Relaxed point defects in Hf3ZrN (Cm)

Each is one defect in a periodic cell, named by the atoms that it adds and removes. Nearby atoms may have rearranged, and its site needn't be the most stable one. Unless it was free, the lattice is the bulk crystal's, which may come from another functional.

One interstitial H atom (HHf24N8Zr8), relaxed in r2SCAN with the lattice free:
41
Lattice="0 -12.8587 0 -0.0103 -19.288 5.6565 -10.3514 38.576 -11.3139" pbc="T T T"
N -9.159 25.725 -9.466
N -9.159 32.138 -9.466
Hf -7.808 19.289 -7.651
Hf -7.808 25.716 -7.651
H -9.817 22.502 -7.601
Zr -7.786 16.073 -7.478
Zr -7.753 22.502 -7.485
Hf -10.354 12.851 -5.674
Zr -5.247 12.855 -5.688
Hf -10.354 19.295 -5.674
Zr -5.247 19.291 -5.688
Hf -7.796 4.864 -4.699
Hf -7.802 8.007 -4.69
Hf -7.802 11.28 -4.69
Hf -7.796 14.423 -4.699
N -3.982 3.214 -3.816
N -6.457 6.43 -3.79
N -3.981 9.643 -3.794
N -6.457 12.857 -3.79
Hf -5.22 -1.607 -2.957
Hf -5.21 1.6 -2.969
Hf -5.21 4.829 -2.969
Hf -5.22 8.035 -2.957
Hf -2.63 -3.215 -1.981
Hf -2.677 3.214 -1.995
Zr -2.617 -6.436 -1.821
Zr -2.617 0.006 -1.821
Hf -5.171 -9.645 -0.001
Zr -0.084 -9.645 0
Hf -5.175 -3.215 -0.008
Zr -0.071 -3.215 -0.011
Hf -2.618 -14.498 0.965
Hf -2.628 -11.218 0.976
Hf -2.628 -8.071 0.976
Hf -2.618 -4.791 0.965
N -1.279 -16.074 1.898
N -1.287 -9.645 1.884
Hf -0.041 -20.901 2.701
Hf -0.038 -17.71 2.683
Hf -0.038 -14.438 2.683
Hf -0.041 -11.247 2.701

One interstitial B atom (BHf48N16Zr16), relaxed in r2SCAN with the lattice free:
81
Lattice="-10.3837 -6.4346 0.0115 10.3784 -6.426 -0.0115 10.3572 25.7254 11.3187" pbc="T T T"
Hf -0.024 -6.443 0.012
Hf -5.193 -3.214 0.009
Zr -0.15 -3.2 0.022
Hf 5.211 -3.213 0.004
Hf 0.013 0.001 0.007
Hf -2.648 -8.083 0.996
Hf 2.545 -8.016 1.001
Hf -7.828 -4.857 0.992
Hf 2.53 -4.86 0.977
Hf -2.659 -4.797 1.01
Hf 7.743 -4.791 0.985
Hf -2.655 -1.635 1.018
Hf 2.565 -1.556 0.977
N 1.17 -6.43 1.87
N 3.893 -6.425 1.872
N -4.019 -3.217 1.882
N -1.32 -3.214 1.922
N 6.38 -3.217 1.875
N 9.093 -3.211 1.882
N 1.188 0.001 1.871
N 3.9 0.001 1.882
Hf -0.075 -4.826 2.739
Hf 5.134 -4.822 2.707
Hf -5.253 -1.608 2.719
Hf -0.049 -1.605 2.723
Hf 5.139 -1.608 2.711
Hf 10.323 -1.61 2.721
Hf -0.051 1.602 2.722
Hf 5.128 1.61 2.713
Hf 2.537 -0.003 3.676
Hf -2.648 3.21 3.695
Hf 7.713 3.221 3.687
Hf 2.537 6.434 3.683
Zr 2.558 -3.213 3.852
Zr -2.646 0 3.861
Zr 7.742 -0.004 3.851
Zr 2.56 3.218 3.851
Zr 5.106 -0.003 5.637
Zr 10.289 3.208 5.641
Zr 5.102 6.439 5.645
Hf 10.373 6.421 5.639
Hf 5.176 3.226 5.676
Hf -0.002 6.426 5.674
Hf 5.191 9.647 5.659
Zr 10.293 9.647 5.66
Hf 7.747 4.793 6.64
Hf 2.559 4.865 6.642
Hf 12.944 7.995 6.612
Hf 7.737 8.077 6.643
Hf 2.555 11.28 6.637
Hf 2.541 8.014 6.655
Hf -2.638 8.073 6.651
Hf 7.745 11.231 6.654
N 3.894 6.445 7.547
N 6.372 9.651 7.515
N 1.194 12.849 7.516
N 3.91 12.852 7.531
N 11.567 12.863 7.521
N 6.387 16.081 7.522
N -1.296 9.639 7.556
N 9.087 9.65 7.574
Hf 5.133 8.049 8.371
Hf 10.335 8.007 8.355
Hf -0.053 11.235 8.365
Hf 5.143 11.255 8.366
Hf 10.328 11.267 8.363
Hf 15.542 11.283 8.354
Hf 5.159 14.458 8.359
Hf 10.323 14.465 8.368
Hf 7.691 9.647 9.34
Hf 2.543 12.866 9.329
Hf 12.907 12.877 9.334
Hf 7.723 16.076 9.342
Zr 7.731 12.853 9.534
Zr 2.674 16.093 9.457
Zr 12.905 16.074 9.518
Zr 7.707 19.297 9.513
B 11.605 20.956 10.322
Zr 10.269 16.068 11.315
Zr 5.086 19.285 11.316
Zr 15.477 19.303 11.304

One interstitial S atom (Hf48N16SZr16), relaxed in r2SCAN with the lattice free:
81
Lattice="-10.3957 -6.4349 0.0085 10.3979 -6.4384 0.0071 10.3698 25.7311 11.3241" pbc="T T T"
Zr -0.103 -9.673 0.012
Hf -5.213 -3.222 0.018
Hf 5.185 -3.23 0.033
Zr -0.244 -3.126 0.004
Hf -0.011 0.006 0.018
Hf -0.087 -6.528 0.079
Hf -2.643 -8.097 1.01
Hf 2.566 -8.038 1.029
Hf -7.839 -4.863 1
Hf -2.652 -4.798 1.015
Hf 7.761 -4.798 0.995
Hf -2.673 -1.612 1.046
Hf 2.57 -1.569 0.991
Hf 2.625 -4.892 1.07
N 3.915 -6.461 1.941
N 1.184 -6.438 1.881
N -4.028 -3.228 1.877
N -1.326 -3.209 1.942
N 6.384 -3.231 1.875
N 9.098 -3.236 1.916
N 1.183 -0.005 1.869
N 3.897 -0.009 1.896
Hf 5.17 -4.85 2.743
Hf -0.063 -4.823 2.746
Hf -5.261 -1.626 2.739
Hf -0.053 -1.608 2.734
Hf 5.142 -1.62 2.722
Hf 10.344 -1.635 2.74
Hf -0.054 1.6 2.726
Hf 5.133 1.594 2.715
Hf 2.524 -0.009 3.689
Hf -2.675 3.211 3.69
Hf 7.709 3.209 3.701
Hf 2.521 6.425 3.709
Zr 2.554 -3.224 3.87
Zr -2.662 -0.012 3.87
Zr 7.754 -0.007 3.858
Zr 2.544 3.207 3.87
Zr -0.08 3.215 5.649
Zr 5.132 -0.007 5.65
Hf 5.202 3.215 5.697
Zr 10.316 3.198 5.661
Hf 0.014 6.429 5.68
Zr 5.126 6.429 5.661
Hf 10.401 6.415 5.658
Hf 5.209 9.646 5.66
Hf 12.962 7.991 6.635
Hf 7.734 8.084 6.63
Hf 7.746 11.23 6.644
Hf 2.559 11.275 6.626
Hf 7.767 4.79 6.668
Hf 2.567 4.868 6.659
Hf 2.553 8.015 6.661
Hf -2.636 8.072 6.66
N 3.916 6.45 7.541
N 6.387 9.647 7.537
N 9.087 9.66 7.516
N 1.202 12.857 7.537
N 3.929 12.851 7.504
N 11.591 12.866 7.548
N 6.407 16.086 7.546
N -1.285 9.641 7.552
Hf 10.274 8.017 8.312
Hf 5.14 8.048 8.384
Hf -0.057 11.241 8.371
Hf 5.153 11.249 8.363
Hf 10.328 11.257 8.357
Hf 15.577 11.292 8.367
Hf 5.161 14.464 8.362
Hf 10.338 14.47 8.379
Hf 7.743 9.66 9.342
Hf 2.624 12.82 9.289
Hf 12.954 12.884 9.341
Hf 7.76 16.086 9.354
Zr 12.974 16.073 9.53
Zr 2.764 16.184 9.452
Zr 7.764 19.312 9.52
Zr 7.781 12.85 9.554
S 11.626 20.958 10.351
Zr 5.069 19.28 11.31
Zr 15.474 19.273 11.327

One interstitial O atom (Hf48N16OZr16), relaxed in r2SCAN with the lattice free:
81
Lattice="-10.3597 -6.4339 -0.0074 10.3538 -6.4243 0.0044 10.3297 -25.709 11.3034" pbc="T T T"
Hf -0.009 -12.858 0.005
Hf -5.209 -9.643 0.011
Hf 5.176 -9.644 0.01
Hf -0.025 -6.433 0.005
Hf 2.538 -4.904 0.929
Hf 2.544 -11.291 0.98
Hf -2.636 -11.221 0.981
Hf -2.631 -8.079 0.977
Hf 7.725 -8.064 0.987
Hf -7.799 -8.016 0.99
Hf 2.558 -8.025 0.992
Hf -2.622 -4.795 0.986
N 1.18 -6.438 1.844
N 1.179 -12.863 1.862
N 3.886 -12.853 1.893
N -4.002 -9.643 1.856
N -1.293 -9.649 1.888
N 6.362 -9.641 1.864
N 9.071 -9.632 1.886
N 3.886 -6.42 1.893
Hf -0.057 -14.466 2.712
Hf 5.127 -14.455 2.718
Hf -5.24 -11.251 2.703
Hf -0.053 -11.252 2.71
Hf 5.122 -11.247 2.711
Hf 10.304 -11.244 2.721
Hf -0.057 -8.041 2.706
Hf 5.127 -8.031 2.71
Hf 2.514 -19.285 3.669
Hf -2.659 -16.077 3.672
Hf 7.696 -16.076 3.679
Hf 2.516 -12.857 3.684
Zr 2.544 -16.068 3.83
Zr -2.64 -12.857 3.839
Zr 7.722 -12.853 3.843
Zr 2.541 -9.637 3.845
Zr 10.273 -22.489 5.641
Zr 5.094 -19.275 5.638
Zr 15.455 -19.274 5.647
Zr 10.271 -16.059 5.646
Hf 5.173 -22.494 5.657
Hf -0.002 -19.284 5.651
Hf 10.346 -19.267 5.674
Hf 5.177 -16.07 5.658
Hf 2.542 -24.137 6.62
Hf 7.716 -24.07 6.635
Hf -2.639 -20.928 6.631
Hf 2.542 -20.852 6.63
Hf 7.715 -20.926 6.628
Hf 12.891 -20.847 6.635
Hf 2.541 -17.706 6.632
Hf 7.725 -17.639 6.644
N 6.357 -28.927 7.522
N 1.175 -25.7 7.543
N 3.885 -25.722 7.521
N 11.536 -25.707 7.523
N -1.288 -22.505 7.523
N 6.358 -22.492 7.526
N 9.062 -22.499 7.526
N 3.889 -19.278 7.523
Hf 5.117 -27.321 8.359
Hf 10.292 -27.312 8.358
Hf -0.045 -24.079 8.404
Hf 5.107 -24.103 8.357
Hf 10.295 -24.099 8.361
Hf 15.473 -24.1 8.367
Hf 5.119 -20.881 8.36
Hf 10.276 -20.884 8.361
Hf 7.714 -28.919 9.332
Hf 2.543 -25.676 9.31
Hf 12.89 -25.705 9.33
Hf 7.705 -22.495 9.329
Zr 7.743 -32.129 9.49
Zr 2.547 -28.929 9.489
Zr 12.937 -28.921 9.487
Zr 7.73 -25.709 9.498
O 11.592 -30.587 10.33
Zr 10.233 -35.364 11.29
Zr 5.062 -32.142 11.287
Zr 15.411 -32.135 11.29
Zr 10.242 -28.961 11.288

One interstitial C atom (CHf48N16Zr16), relaxed in r2SCAN with the lattice free:
81
Lattice="-10.3723 -6.4334 -0.0027 10.3676 -6.4257 0.0015 10.3409 -25.7133 11.3138" pbc="T T T"
Hf 0.007 -12.855 0.004
Hf -5.188 -9.642 0.012
Hf 5.191 -9.644 0.004
Hf 2.53 -4.891 0.919
Hf 2.551 -11.288 0.98
Hf -2.635 -11.223 0.989
Hf -2.637 -8.081 0.984
Hf 7.734 -8.065 0.999
Hf -7.798 -8.002 0.989
Hf 2.561 -8.031 1.006
Hf -2.637 -4.795 0.992
N 1.185 -12.863 1.868
N 3.897 -12.853 1.892
N -3.998 -9.645 1.872
N -1.287 -9.644 1.887
N 6.368 -9.642 1.871
N 9.073 -9.636 1.895
N 1.181 -6.439 1.854
N 3.898 -6.423 1.883
Hf -0.049 -14.47 2.715
Hf 5.138 -14.459 2.723
Hf -5.245 -11.252 2.706
Hf -0.052 -11.256 2.715
Hf 10.308 -11.251 2.726
Hf 5.125 -11.246 2.713
Hf -0.057 -8.042 2.72
Hf 5.135 -8.034 2.711
Hf 2.527 -19.284 3.672
Hf -2.661 -16.077 3.682
Hf 7.717 -16.078 3.683
Hf 2.529 -12.858 3.682
Zr 2.554 -16.066 3.841
Zr -2.639 -12.859 3.845
Zr 7.736 -12.857 3.846
Zr 2.553 -9.638 3.852
Zr 10.278 -22.5 5.644
Zr 5.096 -19.279 5.645
Zr 15.469 -19.278 5.643
Hf 5.173 -22.494 5.667
Hf -0.004 -19.288 5.658
Hf 10.356 -19.283 5.662
Hf 5.18 -16.073 5.659
Zr 10.281 -16.064 5.658
Hf 2.549 -24.149 6.625
Hf 7.725 -24.072 6.64
Hf -2.645 -20.925 6.641
Hf 2.545 -20.855 6.637
Hf 7.728 -20.926 6.636
Hf 12.91 -20.853 6.639
Hf 2.54 -17.705 6.646
Hf 7.731 -17.638 6.645
N 6.358 -28.927 7.517
N 1.175 -25.714 7.529
N 3.893 -25.725 7.532
N 11.548 -25.712 7.523
N -1.298 -22.507 7.547
N 6.365 -22.497 7.524
N 9.068 -22.506 7.538
N 3.888 -19.28 7.54
Hf 5.123 -27.323 8.363
Hf 10.293 -27.305 8.356
Hf -0.032 -24.106 8.427
Hf 5.127 -24.114 8.364
Hf 10.307 -24.107 8.368
Hf 15.495 -24.1 8.37
Hf 5.134 -20.881 8.368
Hf 10.293 -20.896 8.359
Hf 7.698 -28.92 9.333
Hf 2.516 -25.679 9.333
Hf 12.892 -25.702 9.338
Hf 7.706 -22.501 9.337
Zr 7.711 -32.136 9.499
Zr 2.529 -28.939 9.514
Zr 12.965 -28.941 9.49
Zr 7.719 -25.716 9.519
C 11.597 -30.552 10.34
Zr 10.252 -35.377 11.302
Zr 5.079 -32.147 11.305
Hf 10.34 -32.135 11.306
Zr 15.453 -32.14 11.304
Zr 10.241 -28.965 11.295

One interstitial F atom (FHf48N16Zr16), relaxed in r2SCAN with the lattice free:
81
Lattice="-10.3686 -6.4327 -0.0196 10.3668 -6.4297 0.0026 10.3545 -25.7084 11.295" pbc="T T T"
Hf 2.569 -11.292 0.966
Hf -2.614 -11.232 0.962
Hf -2.619 -8.086 0.963
Hf 7.758 -8.073 0.965
Hf -7.799 -8.009 0.959
Hf 2.573 -8.013 0.968
Hf 2.577 -4.867 0.962
Hf -2.618 -4.792 0.962
N 1.197 -12.864 1.836
N -3.989 -9.662 1.829
N 6.376 -9.634 1.832
N 1.207 -6.446 1.827
N 3.904 -12.869 1.882
N -1.277 -9.654 1.874
N 9.091 -9.667 1.918
N 3.906 -6.429 1.882
Hf -0.025 -14.475 2.684
Hf 5.148 -14.485 2.688
Hf -5.216 -11.262 2.686
Hf -0.029 -11.257 2.691
Hf 5.155 -11.26 2.691
Hf 10.379 -11.273 2.661
Hf -0.034 -8.044 2.688
Hf 5.143 -8.03 2.694
Hf -2.716 -16.066 3.617
Hf 2.52 -19.304 3.654
Hf 7.709 -16.088 3.657
Hf 2.529 -12.869 3.665
Zr 2.529 -16.091 3.823
Zr -2.639 -12.868 3.82
Zr 7.658 -12.915 3.791
Zr 2.547 -9.649 3.837
F -1.344 -17.636 4.627
Hf 5.231 -22.492 5.632
Hf 0.078 -19.304 5.648
Zr 5.137 -19.278 5.625
Hf 5.225 -16.061 5.637
Zr 10.323 -16.064 5.637
Zr 5.161 -12.847 5.641
Zr 10.376 -22.441 5.653
Hf 10.411 -19.275 5.65
Hf 2.574 -24.142 6.603
Hf 7.722 -24.047 6.648
Hf -2.614 -20.927 6.608
Hf 2.581 -20.871 6.623
Hf 7.75 -20.917 6.623
Hf 12.942 -20.849 6.628
Hf 2.567 -17.709 6.618
Hf 7.757 -17.641 6.627
N 6.397 -28.931 7.499
N 1.218 -25.704 7.503
N 3.927 -25.712 7.496
N 11.581 -25.721 7.514
N -1.262 -22.497 7.502
N 6.394 -22.492 7.526
N 9.105 -22.495 7.499
N 3.922 -19.281 7.507
Hf 5.159 -27.32 8.336
Hf 10.34 -27.327 8.348
Hf -0.027 -24.101 8.336
Hf 5.146 -24.101 8.348
Hf 10.34 -24.105 8.349
Hf 15.522 -24.102 8.348
Hf 5.157 -20.885 8.348
Hf 10.339 -20.882 8.349
Hf 7.749 -28.931 9.309
Hf 2.566 -25.713 9.301
Hf 12.931 -25.711 9.314
Hf 7.752 -22.494 9.322
Zr 7.768 -32.143 9.474
Zr 2.579 -28.93 9.465
Zr 12.952 -28.925 9.483
Zr 7.761 -25.708 9.473
Hf 5.184 -35.36 11.275
Zr 10.283 -35.36 11.264
Hf -0.001 -32.144 11.274
Zr 5.106 -32.141 11.269
Hf 10.374 -32.147 11.275
Zr 15.471 -32.14 11.271
Hf 5.178 -28.926 11.282
Zr 10.291 -28.933 11.28
